Relaxed structures: amorphous SiO2/HfO2 with an oxide layer of 75% B and 25% Th

Each slab has the added oxide between SiO2 below and HfO2 above. Learned potentials melted, quenched and relaxed it. DFT then relaxed only its middle, for up to 12 steps.

A slab (B6Hf24O109Si24Th2), relaxed in r2SCAN:
165
Lattice="10.5 0 0 0 10.5 0 0 0 29" pbc="T T F"
O 7.79 6.24 5.333
O 10.41 6.859 5.323
O 4.939 6.402 5.385
O 6.233 4.165 5.558
O 9.533 4.225 5.664
O 2.525 7.428 5.708
O 0.733 9.463 5.695
O 2.498 0.951 5.873
Si 6.339 5.727 5.888
Si 9.263 5.832 5.916
O 10.414 1.648 5.98
O 7.831 2.153 5.955
Si 0.988 7.881 6.044
O 5.089 1.95 6.117
Si 1.001 0.464 6.321
Si 6.422 2.822 6.426
Si 9.294 2.764 6.389
Si 3.802 6.824 6.5
Si 3.625 1.691 6.785
O 2.949 3.075 7.272
O 3.467 5.588 7.534
O 6.349 5.993 7.495
O 9.305 6.053 7.54
O 4.55 7.909 7.465
O 0.857 7.606 7.646
O 0.977 0.293 7.927
O 1.061 4.887 7.883
O 3.947 0.714 8.018
O 9.174 3.035 8.013
O 6.599 3.22 8.013
O 7.126 8.416 7.97
Si 2.572 4.368 8.146
Si 5.906 7.375 8.2
Si 0.24 6.236 8.276
O 9.079 9.995 8.659
O 6.504 0.295 8.763
Si 7.905 3.385 8.99
Si 7.565 9.588 8.989
Si 4.961 0.489 9.212
Si 0.086 10.449 9.218
O 2.652 3.999 9.747
O 0.329 6.509 9.832
O 5.58 7.198 9.805
O 7.869 2.112 10.015
O 7.99 4.638 9.975
O 4.598 9.617 9.975
O 10.313 1.192 10.236
O 4.777 1.761 10.184
O 1.007 9.49 10.179
O 7.195 9.061 10.496
Si 5.636 8.572 10.683
B 7.466 1.742 11.229
Si 2.49 4.054 11.387
Si 0.57 6.495 11.426
Si 4.897 2.208 11.732
O 1.869 5.526 11.698
Si 9.765 1.02 11.755
Si 1.274 9.392 11.802
O 8.148 0.735 11.855
O 6.519 2.537 11.888
O 3.973 3.529 11.926
O 9.584 6.197 11.95
Th 8.101 4.694 12.22
O 1.001 7.862 12.152
O 5.151 8.633 12.206
O 1.502 3.116 12.284
O 2.727 9.728 12.438
O 9.762 2.469 12.489
O 0.162 10.393 12.484
O 4.65 0.885 12.62
Si 4.278 9.825 12.923
B 0.347 3.166 13.099
O 6.342 5.566 13.168
O 10.206 4.418 13.526
O 5.976 3.286 14.409
O 4.774 9.575 14.446
O 0.686 2.499 14.539
Si 5.699 4.918 14.517
B 0.039 4.992 14.744
O 4.229 5.388 14.902
O 1.401 4.763 15.013
O 8.809 2.575 15.083
B 1.683 3.37 15.248
B 10.009 1.964 15.287
O 9.728 5.525 15.624
O 6.722 5.103 15.818
Si 4.697 10.378 15.832
O 3.199 0.415 15.952
Hf 7.114 2.961 16.018
O 2.68 3.114 16.017
O 2.567 7.82 16.044
O 10.237 0.963 16.12
O 5.909 0.973 16.154
Th 3.032 5.474 16.744
B 1.492 8.052 16.751
O 0.793 6.989 17.32
O 4.842 9.508 17.315
O 5.077 3.991 17.521
O 4.805 6.732 17.541
O 1.125 9.261 17.468
O 7.948 1.653 17.589
O 8.11 4.169 17.603
O 8.082 6.832 17.649
O 0.885 4.354 17.685
Hf 9.756 5.608 17.721
Hf 2.766 0.199 17.844
Hf 6.435 5.63 17.904
O 8.098 9.671 17.894
Hf 9.776 0.397 18.002
Hf 6.359 0.385 18.162
O 1.321 1.383 18.329
O 4.286 1.299 18.502
Hf 4.577 8.041 19.123
Hf 0.97 3.144 19.229
O 2.811 6.982 19.209
Hf 8.114 8.134 19.227
Hf 8.098 2.984 19.272
Hf 4.728 3.063 19.256
Hf 1.091 8.034 19.298
O 9.729 1.813 19.414
O 9.875 6.969 19.412
O 6.352 7.045 19.485
O 6.437 1.824 19.584
O 2.873 3.898 19.612
O 2.897 9.511 19.575
O 9.992 9.546 19.65
O 9.769 4.343 19.677
O 6.412 4.388 19.687
O 6.234 9.527 19.676
O 1.112 3.138 21.352
O 4.61 3.137 21.352
O 8.111 3.138 21.353
O 1.109 8.388 21.353
O 4.611 8.388 21.355
O 8.111 8.388 21.355
O 1.112 0.413 21.548
O 4.613 0.412 21.548
O 1.114 5.663 21.545
O 4.61 5.663 21.549
O 8.111 0.412 21.553
O 8.112 5.661 21.552
Hf 2.862 4.549 21.837
Hf 6.36 4.549 21.837
Hf 9.863 4.549 21.836
Hf 2.861 9.8 21.837
Hf 6.361 9.799 21.842
Hf 9.862 9.798 21.84
Hf 1.113 1.885 22.935
Hf 4.612 1.884 22.936
Hf 8.111 1.884 22.937
Hf 1.113 7.133 22.935
Hf 4.611 7.134 22.938
Hf 8.112 7.133 22.938
O 2.861 3.177 23.308
O 6.357 3.176 23.308
O 9.862 3.175 23.306
O 2.857 8.427 23.307
O 6.361 8.426 23.313
O 9.862 8.424 23.31
O 2.863 0.737 23.362
O 6.361 0.736 23.366
O 9.862 0.736 23.362
O 2.862 5.986 23.364
O 6.36 5.987 23.362
O 9.864 5.984 23.361

A slab (B6Hf24O109Si24Th2), relaxed in r2SCAN:
165
Lattice="10.5 0 0 0 10.5 0 0 0 29" pbc="T T F"
O 7.074 5.351 5.331
O 8.519 3.264 5.402
O 4.987 6.878 5.491
O 9.658 9.838 5.522
O 0.181 1.954 5.67
O 0.359 4.674 5.683
O 10.15 7.222 5.694
O 5.812 2.971 5.769
O 3.707 4.437 5.806
O 2.232 6.563 5.761
O 7.643 7.976 5.771
Si 7.146 3.866 5.999
Si 6.57 6.749 5.981
Si 9.993 3.36 6.093
Si 3.713 6.039 6.154
Si 9.18 8.419 6.198
Si 0.029 0.477 6.322
Si 0.732 6.16 6.262
O 3.584 1.677 6.414
Si 4.358 3.107 6.503
O 1.559 10.446 6.53
Si 2.772 0.63 7.373
O 7.267 3.893 7.624
O 6.54 6.491 7.57
O 9.819 3.483 7.705
O 9.779 0.637 7.766
O 3.912 6.239 7.758
O 9.44 8.628 7.817
O 0.684 6.24 7.892
O 3.672 9.899 7.974
O 4.418 3.445 8.073
O 2.139 1.494 8.601
Si 8.556 4.02 8.579
Si 5.299 6.483 8.582
Si 9.726 9.904 8.843
O 8.817 5.601 8.902
O 5.098 7.973 9.114
Si 10.398 6.147 9.293
Si 3.909 9.026 9.335
Si 4.531 3.975 9.598
O 5.425 5.343 9.693
O 2.487 8.316 9.739
O 0.629 10.113 9.732
O 8.511 9.918 9.81
O 8.114 3.126 9.863
Si 1.449 1.165 10.024
O 10.437 7.637 10.013
O 3.062 4.3 10.201
O 0.896 5.282 10.264
O 5.398 2.862 10.359
O 0.495 2.32 10.632
Si 1.14 8.579 10.583
O 4.447 9.831 10.609
Si 6.921 2.546 10.836
B 2.218 5.254 10.756
O 6.97 0.963 11.018
O 2.416 0.652 11.186
Si 7.721 10.053 11.216
O 6.702 8.794 11.329
O 2.596 6.073 11.771
Si 5.173 9.001 11.82
O 4.361 7.628 12.082
O 1.111 8.902 12.106
Si 0.641 2.687 12.273
O 7.085 3.197 12.293
O 8.144 5.323 12.331
O 8.743 10.014 12.415
O 2.256 2.696 12.681
O 10.355 3.976 12.709
B 3.389 6.82 12.669
Si 2.159 1.029 12.78
B 7.125 4.497 12.77
O 0.498 1.171 12.977
O 5.301 9.983 13.078
Si 9.521 5.312 13.189
O 10.22 6.72 13.203
O 6.282 4.812 13.749
O 2.923 0.121 13.803
Th 9.985 8.909 13.81
O 3.201 6.786 14.004
Si 4.428 10.304 14.411
O 9.088 4.901 14.726
O 8.423 1.813 14.78
O 4.921 1.196 15.02
Th 5.812 3.199 15.303
O 4.51 8.981 15.312
O 0.689 9.71 15.307
O 7.966 9.983 15.441
B 8.097 5.526 15.537
B 7.866 0.84 15.602
O 7.882 6.86 15.605
O 4.534 4.962 15.93
Hf 3.767 7.229 15.914
Hf 9.257 3.011 16.225
O 0.551 3.735 16.267
O 7.55 4.508 16.293
O 7.177 1.459 16.644
Hf 7.567 8.501 16.822
O 2.418 8.338 17.006
O 9.908 1.253 17.148
O 9.53 8.522 17.227
Hf 0.947 9.825 17.239
O 2.323 0.719 17.339
O 5.404 7.085 17.292
O 2.741 5.978 17.464
O 5.574 3.068 17.738
O 9.655 5.559 17.786
Hf 1.232 4.578 17.908
Hf 4.566 4.799 17.897
O 6.178 9.684 17.898
O 8.723 3.435 18.285
O 3.028 3.576 18.252
Hf 6.147 1.115 18.494
B 8.732 4.803 18.535
O 7.73 7.945 18.829
Hf 2.524 1.732 18.973
Hf 9.659 7.307 18.969
Hf 2.502 7.461 18.996
O 0.797 8.517 19.022
Hf 9.697 1.752 19.077
O 0.77 3.083 19.123
Hf 5.664 7.874 19.166
O 4.36 0.962 19.43
O 3.965 8.72 19.405
O 0.802 0.562 19.487
O 7.879 0.822 19.467
O 8.051 5.472 19.473
O 0.94 5.981 19.477
O 4.445 6.064 19.51
O 2.589 1.866 21.147
O 6.095 1.863 21.146
O 9.592 1.866 21.15
O 2.589 7.117 21.148
O 6.094 7.113 21.144
O 9.595 7.114 21.144
O 2.593 4.587 21.343
O 6.093 4.586 21.337
O 9.593 4.586 21.345
O 2.592 9.838 21.345
O 6.093 9.835 21.34
O 9.592 9.837 21.34
Hf 0.841 0.453 21.632
Hf 4.343 0.451 21.629
Hf 7.843 0.452 21.63
Hf 0.843 5.702 21.632
Hf 4.343 5.701 21.628
Hf 7.843 5.7 21.626
Hf 2.592 3.114 22.732
Hf 6.092 3.115 22.729
Hf 9.592 3.115 22.736
Hf 2.591 8.365 22.733
Hf 6.093 8.363 22.729
Hf 9.592 8.364 22.73
O 0.842 1.82 23.107
O 4.342 1.818 23.101
O 7.843 1.82 23.106
O 0.84 7.07 23.107
O 4.344 7.067 23.102
O 7.844 7.069 23.099
O 0.843 4.263 23.159
O 4.343 4.26 23.155
O 7.839 4.263 23.157
O 0.84 9.512 23.157
O 4.343 9.509 23.156
O 7.841 9.511 23.157

A slab (B6Hf24O109Si24Th2), relaxed in r2SCAN:
165
Lattice="10.5 0 0 0 10.5 0 0 0 29" pbc="T T F"
O 1.726 0.815 5.313
O 8.563 4.352 5.367
O 8.873 7.211 5.446
O 9.904 9.843 5.434
O 4.494 1.259 5.512
O 7.326 1.817 5.637
O 9.898 2.016 5.671
O 2.766 3.223 5.694
O 5.592 3.574 5.918
Si 0.227 0.651 5.975
Si 2.967 1.622 6.005
Si 8.208 5.837 6.023
O 6.58 5.995 5.975
Si 8.563 2.838 6.052
Si 5.797 2.002 6.18
O 1.761 5.754 6.199
Si 9.53 8.482 6.262
Si 2.728 4.519 6.648
Si 5.654 4.928 6.784
O 0.451 7.987 6.816
O 4.114 5.325 6.909
Si 1.43 6.865 7.35
O 8.553 8.902 7.475
O 0.432 0.506 7.591
O 2.876 1.287 7.599
O 8.64 5.703 7.593
O 8.455 3.114 7.666
O 5.712 1.647 7.751
O 2.737 7.598 7.98
O 2.188 3.916 8.063
O 6.353 4.644 8.23
Si 7.969 4.474 8.44
Si 1.719 0.686 8.575
O 0.811 6.047 8.602
O 6.681 10.021 8.893
Si 8.082 9.222 8.973
O 2.387 9.848 9.135
Si 5.957 0.931 9.168
Si 1.845 4.956 9.279
Si 2.913 8.368 9.393
O 1.316 1.629 9.813
O 3.276 5.521 9.784
O 4.427 7.89 9.834
O 9.356 9.646 9.938
O 4.599 0.648 10.008
O 8.121 4.649 10.036
O 7.795 7.899 9.957
O 6.906 1.835 10.153
O 1.18 4.155 10.503
Si 4.326 6.436 10.608
O 2.015 7.951 10.703
O 5.696 5.64 10.835
Si 1.725 2.708 10.959
Si 8.921 8.443 11.039
O 3.364 2.693 11.09
Si 7.125 5.043 11.279
Si 4.067 1.259 11.424
O 9.902 7.273 11.607
Si 6.864 2.047 11.764
B 2.513 7.628 11.939
O 3.611 6.807 12.039
O 2.915 0.343 12.135
O 6.924 3.638 12.124
O 0.075 0.025 12.311
O 5.433 1.471 12.308
O 7.768 6.1 12.322
O 8.306 9.264 12.304
O 1.19 2.277 12.418
O 8.163 1.427 12.528
O 9.76 4.565 12.646
Si 9.396 6.127 12.667
Si 9.057 0.067 12.923
Si 1.459 0.715 12.88
O 1.876 8.15 13.039
O 9.69 6.477 14.234
B 2.096 7.826 14.343
O 1.551 0.469 14.444
O 9.13 0.073 14.511
Th 8.755 3.772 14.541
O 3.197 7.034 14.617
O 6.655 4.926 14.863
B 5.471 5.064 15.172
O 1.204 8.163 15.321
B 3.112 5.971 15.429
O 0.245 3.734 15.467
O 4.253 5.124 15.525
O 8.039 2.344 16.013
O 2.056 5.596 16.139
Hf 10.429 6.569 16.112
Th 0.156 10.282 16.083
O 3.943 9.111 16.517
B 4.017 10.368 16.473
O 3.995 1.116 16.649
B 0.684 3.266 16.641
O 8.906 5.304 16.604
O 9.37 8.142 16.753
O 0.992 1.955 16.852
O 9.02 0.167 17.71
Hf 7.673 1.685 17.828
O 0.859 4.077 17.776
O 1.862 10.231 17.813
O 1.141 6.99 17.947
O 6.52 10.39 17.921
O 6.395 3.532 17.971
O 3.889 6.808 17.989
O 3.507 3.438 18.103
O 6.924 6.912 18.097
Hf 8.003 8.836 18.162
Hf 2.531 1.625 18.267
Hf 7.841 4.999 18.302
Hf 2.654 5.226 18.321
Hf 2.685 8.469 18.29
O 8.897 3.037 18.719
O 4.133 1.442 19.541
O 9.419 5.439 19.49
Hf 5.403 6.926 19.513
O 9.283 8.493 19.536
O 4.259 8.829 19.466
Hf 5.154 3.386 19.552
Hf 0.047 3.623 19.645
Hf 0.096 7.125 19.706
Hf 5.503 10.436 19.663
O 1.369 2.064 19.837
O 4.191 5.187 19.781
O 6.689 1.703 19.947
O 1.463 5.206 20.015
O 6.67 5.173 20.038
O 1.672 8.411 20.035
O 6.716 8.71 20.009
O 0.305 3.455 21.695
O 5.555 3.455 21.701
O 0.303 6.957 21.696
O 5.553 6.958 21.701
O 0.303 10.455 21.696
O 5.552 10.456 21.702
O 2.834 3.456 21.894
O 8.082 3.457 21.898
O 2.832 6.956 21.895
O 8.08 6.959 21.899
O 2.831 10.456 21.895
O 8.08 10.457 21.898
Hf 1.72 1.706 22.179
Hf 6.969 1.707 22.186
Hf 1.721 5.204 22.179
Hf 6.97 5.207 22.185
Hf 1.719 8.706 22.179
Hf 6.967 8.707 22.188
Hf 4.306 3.455 23.285
Hf 9.558 3.456 23.283
Hf 4.303 6.955 23.285
Hf 9.556 6.957 23.282
Hf 4.303 10.456 23.286
Hf 9.556 10.456 23.282
O 0.351 1.707 23.65
O 3.158 1.707 23.708
O 5.6 1.706 23.658
O 8.411 1.707 23.711
O 0.352 5.204 23.65
O 3.159 5.206 23.709
O 5.6 5.205 23.655
O 8.412 5.209 23.71
O 0.351 8.707 23.653
O 3.158 8.706 23.707
O 5.599 8.706 23.66
O 8.411 8.708 23.711

A slab (B6Hf24O109Si24Th2), relaxed in r2SCAN:
165
Lattice="10.5 0 0 0 10.5 0 0 0 29" pbc="T T F"
O 0.976 9.902 5.348
O 9.453 1.031 5.356
O 2.692 1.472 5.368
O 3.424 9.337 5.541
O 3.265 4.152 5.591
O 4.354 6.725 5.614
O 9.105 8.671 5.555
O 8.498 3.562 5.737
Si 9.963 10.041 5.867
O 0.69 3.065 5.986
O 5.934 4.643 6.026
Si 2.359 10.477 5.963
Si 2.338 2.895 6.119
O 8.193 6.123 6.081
Si 9.647 2.476 6.151
Si 4.397 5.188 6.229
Si 4.208 8.184 6.361
Si 7.524 4.675 6.466
O 5.645 8.907 6.64
Si 8.807 7.499 6.688
O 9.979 10.101 7.49
O 2.252 0.192 7.595
O 10.143 7.243 7.551
O 9.347 2.107 7.714
O 2.799 2.696 7.675
O 3.351 7.867 7.714
O 7.481 0.161 7.841
O 3.961 5.355 7.797
O 7.769 8.031 7.795
Si 6.704 9.219 7.825
O 7.533 4.379 8.052
Si 9.003 0.622 8.271
Si 2.952 1.328 8.54
Si 3.072 6.487 8.55
O 1.5 6.109 8.683
O 4.458 0.77 8.803
Si 0.19 6.954 9.052
O 5.982 9.167 9.258
Si 7.323 3.979 9.62
O 9.293 0.483 9.794
O 6.71 2.478 9.772
O 2.233 1.63 9.966
O 9.775 5.996 9.97
O 3.638 6.633 10.031
O 0.553 8.214 10.04
Si 5.005 10.246 9.952
O 8.729 3.731 10.373
O 6.506 5.109 10.482
O 0.788 3.85 10.6
O 3.91 9.247 10.617
Si 9.911 4.665 10.894
O 5.671 0.565 11.148
Si 1.411 2.436 11.106
Si 4.117 7.713 11.083
Si 6.707 1.8 11.278
Si 9.44 0.573 11.381
O 5.582 7.281 11.625
Si 0.399 8.556 11.635
O 0.229 1.492 11.676
O 8.069 1.18 11.912
Si 5.882 5.635 11.903
O 9.651 9.546 11.87
O 6.314 2.964 12.275
O 1.656 9.408 12.26
O 2.352 2.818 12.381
O 3.208 7.614 12.441
O 4.478 5.036 12.468
O 9.707 4.988 12.476
O 0.331 7.248 12.558
B 2.654 8.8 12.938
O 6.632 5.74 13.359
Si 0.097 5.93 13.482
O 1.496 5.077 13.648
Si 1.871 3.517 13.775
Th 5.317 3.514 14.091
O 3.22 9.162 14.098
O 5.078 1.178 14.184
O 6.096 9.384 14.157
O 10.272 0.471 14.418
O 0.62 2.648 14.359
Th 5.018 7.296 14.367
B 5.643 0.097 14.692
B 0.785 1.328 14.689
O 8.972 9.066 14.672
B 10.183 9.637 14.73
O 3.065 3.3 14.858
O 10.133 6.345 14.963
O 0.754 8.912 15.221
O 1.937 0.911 15.317
O 6.536 3.346 15.926
O 4.42 5.511 15.905
O 6.609 7.399 15.99
Hf 7.482 9.106 15.957
Hf 2.627 9.496 16.045
O 5.964 0.057 16.078
O 4.191 8.25 16.318
Hf 0.019 7.433 16.637
Hf 2.807 2.298 16.689
B 6.149 2.544 16.9
B 3.796 5.278 17.08
O 4.826 2.274 17.294
O 9.044 8.559 17.34
O 3.284 0.348 17.437
O 2.925 4.267 17.436
O 1.586 8.585 17.529
O 7.013 1.739 17.615
O 1.087 2.178 17.572
O 0.656 5.946 17.753
Hf 5.621 7.312 17.944
O 6.748 9.172 17.947
O 6.915 5.802 17.973
Hf 5.322 0.203 18.088
O 3.89 6.16 18.195
O 4.329 9.039 18.93
O 9.171 3.502 19.148
Hf 1.992 5.502 19.091
O 9.177 0.708 19.342
Hf 0.284 2.047 19.306
Hf 8.095 5.321 19.424
Hf 8.217 8.75 19.421
Hf 2.403 9.142 19.369
Hf 7.682 2.088 19.456
O 9.162 7.095 19.573
O 1.369 0.326 19.842
O 6.307 0.519 19.842
O 6.593 7.506 19.839
O 1.255 3.824 19.876
O 6.705 3.845 19.922
O 1.66 7.353 19.89
O 2.588 2.094 21.524
O 7.839 2.093 21.526
O 2.588 5.587 21.522
O 7.838 5.59 21.527
O 2.587 9.092 21.519
O 7.836 9.091 21.524
O 0.06 2.096 21.72
O 5.31 2.088 21.713
O 0.059 5.591 21.718
O 5.31 5.585 21.718
O 0.059 9.092 21.72
O 5.309 9.087 21.716
Hf 1.175 0.343 22.006
Hf 6.426 0.339 22.006
Hf 1.178 3.844 22.008
Hf 6.428 3.838 22.007
Hf 1.173 7.341 22.003
Hf 6.424 7.337 22.007
Hf 3.842 2.087 23.107
Hf 9.091 2.093 23.111
Hf 3.839 5.585 23.108
Hf 9.091 5.59 23.111
Hf 3.837 9.086 23.105
Hf 9.087 9.09 23.11
O 2.545 0.338 23.479
O 4.986 0.337 23.529
O 7.794 0.341 23.482
O 10.236 0.343 23.531
O 2.547 3.842 23.483
O 4.989 3.834 23.532
O 7.796 3.841 23.483
O 10.239 3.844 23.536
O 2.543 7.342 23.475
O 4.984 7.335 23.531
O 7.793 7.344 23.482
O 10.235 7.34 23.532

A slab (B6Hf24O109Si24Th2), relaxed in r2SCAN:
165
Lattice="10.5 0 0 0 10.5 0 0 0 29" pbc="T T F"
O 9.097 1.572 5.256
O 8.231 4.339 5.344
O 7.171 6.848 5.346
O 8.261 9.441 5.402
O 0.413 10.182 5.645
Si 9.341 0.075 5.907
Si 8.939 3.014 6.048
O 5.529 4.785 6.016
Si 7.1 5.345 6.026
Si 7.196 8.347 6.034
O 3.192 10.084 5.997
O 5.653 8.899 6.052
O 5.599 0.946 6.23
O 2.897 3.779 6.469
O 10.487 3.394 6.559
Si 4.717 10.113 6.617
Si 1.708 10.411 6.629
O 1.726 1.472 7.067
O 7.702 2.66 7.072
Si 1.526 3.075 7.133
Si 4.393 4.19 7.075
Si 6.295 1.896 7.368
O 9.164 0.213 7.525
O 7.541 5.536 7.586
O 7.702 8.119 7.563
O 5.116 2.912 7.771
O 1.435 9.415 7.885
O 4.487 10.1 8.226
O 4.138 5.215 8.308
Si 7.386 6.855 8.53
O 6.744 0.899 8.56
O 1.603 3.578 8.666
Si 8.28 0.438 8.845
O 5.848 6.997 9.029
Si 1.166 9.007 9.39
O 0.339 7.631 9.479
Si 4.847 5.855 9.645
O 8.408 6.704 9.729
Si 3.851 9.935 9.717
O 8.261 9.624 9.85
O 8.798 1.625 9.9
O 10.265 4.948 9.904
O 2.67 8.82 9.905
O 3.079 0.853 10.049
Si 1.024 3.942 10.085
O 0.587 10.344 10.12
Si 9.917 6.503 10.196
O 3.796 6.71 10.511
O 5.656 4.808 10.619
Si 1.593 1.006 10.749
O 0.836 2.444 10.652
O 4.859 9.254 10.809
O 2.014 4.758 11.074
Si 8.265 1.867 11.426
Si 7.947 9.535 11.458
O 7.535 3.278 11.58
Si 4.291 7.864 11.57
O 7.402 0.533 11.843
O 10.011 6.798 11.775
O 7.33 8.147 11.849
Si 6.49 4.489 12.012
O 1.704 0.731 12.295
O 5.366 7.037 12.411
O 9.332 9.433 12.45
O 9.514 1.824 12.584
O 7.343 5.761 12.607
Si 1.989 4.426 12.655
O 3.268 8.296 12.707
B 6.717 7.159 12.759
O 2.841 3.088 12.863
Si 10.037 7.949 12.873
O 0.981 8.703 12.899
O 0.429 4.176 13.072
O 5.608 3.891 13.248
Hf 0.347 0.171 13.585
O 2.636 5.585 13.557
B 2.26 8.575 13.594
Si 9.997 3.004 13.684
Hf 4.176 2.89 14.207
O 6.883 7.544 14.151
O 4.265 0.96 14.254
O 9.701 7.337 14.303
O 2.426 9.897 14.264
O 8.729 3.597 14.38
O 0.458 2.046 14.633
B 3.709 10.289 14.636
B 2.759 6.372 14.671
O 2.049 7.57 14.687
Th 8.279 5.617 15.244
O 10.43 9.766 15.26
O 4.385 9.446 15.488
O 3.512 6.057 15.733
O 3.049 3.347 15.765
Hf 6.133 8.207 15.883
Hf 0.361 8.023 16.081
O 10.432 6.021 16.482
Hf 1.349 2.267 16.559
O 6.829 6.529 16.575
O 7.561 9.382 16.554
O 2.428 0.765 16.941
O 8.463 4.372 17.138
Hf 3.318 4.895 17.351
O 1.794 8.419 17.388
O 10.195 1.747 17.478
Hf 3.642 9.816 17.539
O 4.951 8.125 17.55
O 9.409 8.197 17.563
B 8.35 9.085 17.61
O 1.474 3.967 17.747
O 5.034 4.186 17.706
O 5.153 0.44 17.976
Hf 10.099 4.951 18.232
B 9.244 2.177 18.343
O 7.963 1.698 18.375
O 3.173 6.336 18.838
O 8.069 9.425 18.916
Th 6.897 4.137 18.979
O 9.539 3.227 19.208
O 8.482 5.991 19.192
Hf 6.571 0.549 19.31
Hf 1.735 7.809 19.323
Hf 4.837 7.575 19.429
O 3.307 9.034 19.434
O 0.37 6.28 19.689
Hf 9.029 7.763 19.803
O 5.806 5.932 19.938
O 0.215 8.988 19.918
O 5.916 2.326 19.956
O 5.846 9.227 20.008
O 1.943 0.602 21.556
O 7.195 0.61 21.563
O 1.945 4.106 21.557
O 7.195 4.1 21.562
O 1.944 7.604 21.561
O 7.194 7.604 21.562
O 4.667 0.605 21.752
O 9.916 0.604 21.751
O 4.667 4.103 21.755
O 9.917 4.105 21.754
O 4.668 7.603 21.756
O 9.916 7.604 21.755
Hf 0.531 2.354 22.038
Hf 5.784 2.354 22.048
Hf 0.532 5.855 22.043
Hf 5.781 5.853 22.045
Hf 0.532 9.354 22.042
Hf 5.782 9.355 22.043
Hf 3.195 0.602 23.141
Hf 8.447 0.604 23.146
Hf 3.195 4.102 23.144
Hf 8.447 4.103 23.147
Hf 3.196 7.603 23.145
Hf 8.446 7.603 23.145
O 1.901 2.355 23.511
O 7.152 2.357 23.525
O 1.901 5.854 23.518
O 7.152 5.855 23.518
O 1.901 9.358 23.516
O 7.152 9.357 23.516
O 4.342 2.352 23.57
O 9.595 2.353 23.567
O 4.343 5.852 23.57
O 9.593 5.854 23.569
O 4.342 9.353 23.567
O 9.593 9.354 23.569

A slab (B6Hf24O109Si24Th2), relaxed in r2SCAN:
165
Lattice="10.5 0 0 0 10.5 0 0 0 29" pbc="T T F"
O 8.393 4.509 5.184
O 8.244 7.063 5.174
O 7.973 9.884 5.258
O 0.347 5.81 5.395
O 7.394 2.097 5.526
O 5.726 4.216 5.659
O 3.001 4.612 5.688
Si 9.213 5.822 5.71
O 9.852 1.128 5.862
Si 8.248 0.815 6.035
Si 7.237 3.66 5.963
Si 8.273 8.459 6.015
O 0.649 3.451 6.106
Si 1.443 4.853 6.198
O 4.195 2.248 6.295
Si 4.308 3.884 6.382
O 9.821 8.393 6.452
Si 0.405 1.994 6.742
O 1.873 1.411 6.993
O 9.158 5.789 7.337
O 1.326 9.439 7.262
Si 3.43 1.327 7.383
O 7.431 8.527 7.431
O 3.8 10.243 7.487
O 7.784 0.582 7.588
O 7.485 3.846 7.575
O 1.698 5.361 7.729
Si 0.031 8.687 7.855
O 4.382 4.26 7.986
O 3.086 7.684 8.049
O 10.147 2.132 8.138
Si 2.68 9.255 8.11
Si 8.338 4.94 8.433
Si 7.905 9.722 8.469
Si 1.965 6.646 8.668
O 0.535 7.417 8.725
O 9.495 9.501 8.799
O 3.798 1.893 8.855
Si 4.372 3.324 9.331
O 7.422 5.941 9.303
O 9.296 4.151 9.49
Si 9.891 2.647 9.611
O 2.378 9.636 9.703
O 7.069 9.968 9.797
O 5.799 3.13 10.116
O 2.409 6.32 10.143
O 0.856 2.544 10.316
O 3.366 3.904 10.442
O 8.858 1.739 10.528
Si 7.012 6.383 10.801
O 6.256 7.798 10.853
Si 6.969 9.208 11.211
Si 2.284 9.597 11.332
O 6.02 5.335 11.465
Si 6.071 3.74 11.615
Si 1.881 6.475 11.667
Si 1.078 2.026 11.829
O 8.329 6.469 11.769
O 8.458 8.869 11.807
O 1.301 0.384 11.853
O 1.743 8.139 11.875
O 0.516 5.742 11.972
O 3.7 9.807 12.02
Si 8.61 2.095 12.107
O 7.567 3.357 12.145
Si 3.348 4.018 12.061
O 6.172 10.077 12.268
B 8.807 7.636 12.352
O 3.031 5.558 12.459
O 10.163 2.512 12.553
O 2.243 2.885 12.576
O 4.794 3.454 12.58
O 8.146 1.093 13.234
Si 4.822 10.017 13.175
O 9.517 7.548 13.473
Th 9.967 4.981 13.868
O 4.629 0.866 13.984
O 4.939 8.698 14.161
Th 10.477 9.491 14.521
B 8.113 1.195 14.689
O 2.256 10.25 14.693
O 1.383 5.386 14.902
O 1.413 7.8 14.872
B 2.028 6.541 15.143
B 5.816 8.157 15.094
O 10.106 3.155 15.152
O 8.921 0.311 15.306
O 7.353 2.123 15.336
O 8.382 5.446 15.258
O 5.91 6.792 15.318
Hf 3.329 1.492 15.38
O 3.268 6.799 15.687
O 6.644 8.919 15.907
B 0.167 2.466 16.115
O 9.492 8.091 16.121
O 1.482 2.06 16.176
O 4.704 2.611 16.222
Hf 2.65 8.852 16.241
Hf 7.895 6.94 16.355
O 0.73 9.867 16.743
O 3.402 0.307 16.981
Hf 6.482 2.619 17.04
Hf 4.776 6.149 17.087
O 9.975 1.986 17.267
O 3.445 4.691 17.259
O 4.274 8.265 17.46
O 6.319 4.666 17.585
O 1.629 7.83 17.687
O 5.997 0.781 17.825
O 6.526 7.071 17.939
Hf 6.345 9.203 17.988
Hf 1.199 0.838 18.12
O 8.998 6.373 18.128
Hf 10.075 8.38 18.056
O 8.219 9.159 18.261
B 9.493 2.653 18.444
O 8.271 3.249 18.369
O 2.547 2.206 18.817
Hf 4.204 0.818 18.946
Hf 3.373 4.029 19.032
Hf 7.625 5.309 19.154
O 4.291 6.202 19.179
Hf 3.025 7.897 19.216
O 2.576 10.012 19.152
O 10.473 10.1 19.169
O 4.963 2.815 19.312
O 10.417 2.506 19.431
O 5.183 9.625 19.696
O 1.585 6.694 19.902
O 7.073 6.812 20.516
O 9.4 8.04 20.619
O 8.749 4.336 20.777
O 3.671 4.46 21.021
O 6.302 1.078 21.13
O 6.2 4.525 21.14
O 3.739 7.929 21.145
Hf 10.097 9.99 21.095
O 3.689 1.08 21.181
O 9.009 1.182 21.159
Hf 0.248 6.549 21.346
O 0.917 4.552 21.364
Hf 5.179 2.806 21.517
Hf 5.285 6.34 21.547
Hf 10.347 2.75 21.623
O 0.989 0.893 21.688
O 1.011 8.497 21.894
Hf 5.086 10.019 21.859
Hf 7.86 7.761 22.218
O 5.884 8.288 22.348
Hf 7.771 4.453 22.542
O 9.164 6.186 22.554
Hf 7.639 1.14 22.695
Hf 2.465 4.555 22.666
O 8.599 9.661 22.657
Hf 2.564 1.276 22.827
Hf 2.705 7.902 22.803
O 6.533 2.892 23.025
O 6.734 6.127 23.044
O 3.812 2.876 23.057
O 3.89 6.168 23.066
O 1.436 6.311 23.108
O 9.008 2.809 23.176
O 1.334 2.885 23.229
O 3.266 9.857 23.252
O 6.023 0.197 23.434
